Relaxed surfaces of CsHgCl3 (Pm-3m)

Miller indices refer to the conventional cell with roughly a = 5.3 Å. A slab's termination, or an adsorbate's site, needn't be the most stable one. Unless it was free, the lattice is the bulk crystal's, which may come from another functional.

A (210) slab (18 Cl, 6 Cs and 6 Hg atoms), relaxed in RPBE with the first 14 atoms held:
30
Lattice="11.0578 0 0 0 12.363 0 0 0 23.7978" pbc="T T F"
Cl 2.764 1.236 10.663
Cl 8.293 1.236 10.663
Cs 0 7.418 10.663
Cs 5.529 7.418 10.663
Cl 2.764 4.945 11.899
Cl 8.293 4.945 11.899
Cl 0 11.127 11.899
Hg 2.764 11.127 11.899
Cl 5.529 11.127 11.899
Hg 8.293 11.127 11.899
Cs 0 2.473 13.135
Cs 5.529 2.473 13.135
Cl 2.764 8.654 13.135
Cl 8.293 8.654 13.135
Cl 2.653 5.169 8.009
Cl 10.518 3.485 8.528
Cs 10.866 12.051 8.594
Cl 5.982 4.204 8.781
Hg 8.217 3.517 9.252
Hg 2.769 3.383 9.545
Cl 2.622 9.962 9.604
Cl 8.389 9.738 9.701
Cl 2.86 0.152 14.097
Cl 8.151 12.291 14.194
Hg 8.298 6.507 14.252
Hg 2.688 6.374 14.546
Cl 0.453 5.686 15.017
Cs 5.337 10.202 15.204
Cl 4.989 6.405 15.27
Cl 8.182 4.722 15.789
